Relaxed surfaces of NaTaNb12O33 (Amm2)

Miller indices refer to the conventional cell with roughly a = 8.7 Å, b = 3.8 Å, c = 41.0 Å. A slab's termination, or an adsorbate's site, needn't be the most stable one. Unless it was free, the lattice is the bulk crystal's, which may come from another functional.

A (001) slab (2 Na, 24 Nb, 66 O and 2 Ta atoms), relaxed in r2SCAN with the first 58 atoms held:
94
Lattice="7.627 0 0 0 8.7178 0 0 0 35.7657" pbc="T T F"
Nb 0 0 11.983
Nb 3.813 0 11.983
Nb 1.907 4.359 12.414
Nb 5.72 4.359 12.414
O 0 4.359 13.059
O 3.813 4.359 13.059
O 0 1.398 13.186
O 3.813 1.398 13.186
O 0 7.32 13.186
O 3.813 7.32 13.186
O 1.907 2.943 14.271
O 5.72 2.943 14.271
O 1.907 5.774 14.271
O 5.72 5.774 14.271
Nb 0 2.67 14.74
Nb 3.813 2.67 14.74
Nb 0 6.048 14.74
Nb 3.813 6.048 14.74
O 0 4.359 15.67
O 3.813 4.359 15.67
O 0 1.441 16.081
O 3.813 1.441 16.081
O 0 7.277 16.081
O 3.813 7.277 16.081
O 1.907 0 17.449
O 5.72 0 17.449
Ta 0 0 17.496
Ta 3.813 0 17.496
O 0 1.435 18.875
O 3.813 1.435 18.875
O 0 7.283 18.875
O 3.813 7.283 18.875
O 0 4.359 19.297
O 3.813 4.359 19.297
Nb 0 2.669 20.232
Nb 3.813 2.669 20.232
Nb 0 6.049 20.232
Nb 3.813 6.049 20.232
O 1.907 2.944 20.683
O 5.72 2.944 20.683
O 1.907 5.774 20.683
O 5.72 5.774 20.683
O 0 1.401 21.767
O 3.813 1.401 21.767
O 0 7.317 21.767
O 3.813 7.317 21.767
O 0 4.359 21.896
O 3.813 4.359 21.896
Nb 1.907 4.359 22.554
Nb 5.72 4.359 22.554
Nb 0 0 22.988
Nb 3.813 0 22.988
O 1.907 0 23.455
O 5.72 0 23.455
O 1.907 2.974 23.669
O 5.72 2.974 23.669
O 1.907 5.743 23.669
O 5.72 5.743 23.669
Na 0 4.359 7.767
O 1.699 2.846 8.376
O 5.928 2.846 8.376
O 1.699 5.872 8.376
O 5.928 5.872 8.376
O 1.884 0 8.718
O 5.743 0 8.718
Nb 1.887 1.685 9.632
Nb 5.739 1.685 9.632
Nb 1.887 7.033 9.632
Nb 5.739 7.033 9.632
O 3.813 1.415 10.217
O 3.813 7.303 10.217
O 0 1.376 10.295
O 0 7.342 10.295
O 1.904 2.975 11.295
O 5.723 2.975 11.295
O 1.904 5.743 11.295
O 5.723 5.743 11.295
O 1.915 0 11.498
O 5.712 0 11.498
O 0 1.409 24.742
O 3.813 1.378 24.67
O 0 7.309 24.742
O 3.813 7.34 24.67
Nb 1.926 1.687 25.33
Nb 5.701 1.687 25.33
Nb 1.926 7.031 25.33
Nb 5.701 7.031 25.33
O 1.932 0 26.239
O 5.695 0 26.239
O 2.112 2.845 26.589
O 5.515 2.845 26.589
O 2.112 5.873 26.589
O 5.515 5.873 26.589
Na 3.813 4.359 27.197

A (100) slab (2 Na, 24 Nb, 66 O and 2 Ta atoms), relaxed in r2SCAN with the first 67 atoms held:
94
Lattice="3.8135 0 0 -1.9067 20.8657 0 0 0 35.1068" pbc="T T F"
O 0 1.392 11.755
O 0 4.287 11.798
O 0 7.228 11.798
O 1.907 13.642 11.806
O 1.907 16.571 11.795
O 1.907 19.463 11.761
O 1.907 0.024 13.196
Nb 0 5.489 13.196
O 1.907 5.987 13.196
O 1.907 8.758 13.196
O 0 12.099 13.196
O 0 14.884 13.196
Nb 1.907 15.35 13.196
Ta 1.907 20.843 13.196
O 0 1.392 14.636
O 0 4.287 14.594
O 0 7.228 14.594
O 1.907 13.642 14.585
O 1.907 16.571 14.596
O 1.907 19.463 14.63
Nb 1.907 7.841 14.881
Nb 0 13.007 14.881
Nb 0 2.733 15.865
Nb 1.907 18.106 15.865
O 0 11.733 16.03
O 1.907 3.201 16.139
O 1.907 9.078 16.089
O 0 17.655 16.14
O 1.907 6.179 16.168
O 0 14.67 16.17
O 0 1.803 17.554
O 0 4.413 17.554
Nb 1.907 5.059 17.554
Na 0 10.023 17.554
Nb 0 15.784 17.554
O 1.907 16.442 17.554
O 1.907 19.041 17.554
O 1.907 6.179 18.941
O 0 14.67 18.939
O 1.907 3.201 18.97
O 1.907 9.078 19.02
O 0 17.655 18.969
O 0 11.733 19.079
Nb 0 2.733 19.243
Nb 1.907 18.106 19.244
Nb 1.907 7.841 20.228
Nb 0 13.007 20.227
O 0 1.392 20.473
O 0 4.287 20.515
O 0 7.228 20.515
O 1.907 13.642 20.524
O 1.907 16.571 20.513
O 1.907 19.463 20.479
O 1.907 0.024 21.913
Nb 0 5.489 21.913
O 1.907 5.987 21.913
O 1.907 8.758 21.913
O 0 12.099 21.913
O 0 14.884 21.913
Nb 1.907 15.35 21.913
Ta 1.907 20.843 21.913
O 0 4.287 23.311
O 0 7.228 23.311
O 1.907 13.642 23.303
O 1.907 16.571 23.314
O 1.907 19.463 23.348
O 0 1.392 23.354
O 1.907 5.734 7.374
Nb 1.907 4.933 8.875
O 0 4.189 8.958
O 1.907 19.562 9.011
Na 0 10.008 9.518
O 0 17.747 10.035
O 1.907 2.907 10.105
O 1.907 6.232 10.178
Nb 1.907 18.347 10.233
O 1.907 9.092 10.323
O 0 12.059 10.266
Nb 0 2.797 10.633
Nb 1.907 7.786 11.517
Nb 0 13.1 11.66
Nb 1.907 7.842 23.533
Nb 0 12.996 23.666
Nb 1.907 18.023 24.468
Nb 0 2.61 24.773
O 1.907 8.93 24.824
O 0 11.709 24.755
O 1.907 3.16 24.965
O 0 14.661 25
O 0 18.061 24.977
O 1.907 16.743 26.129
O 0 1.583 26.176
Nb 0 15.931 26.291
O 0 15.168 27.8
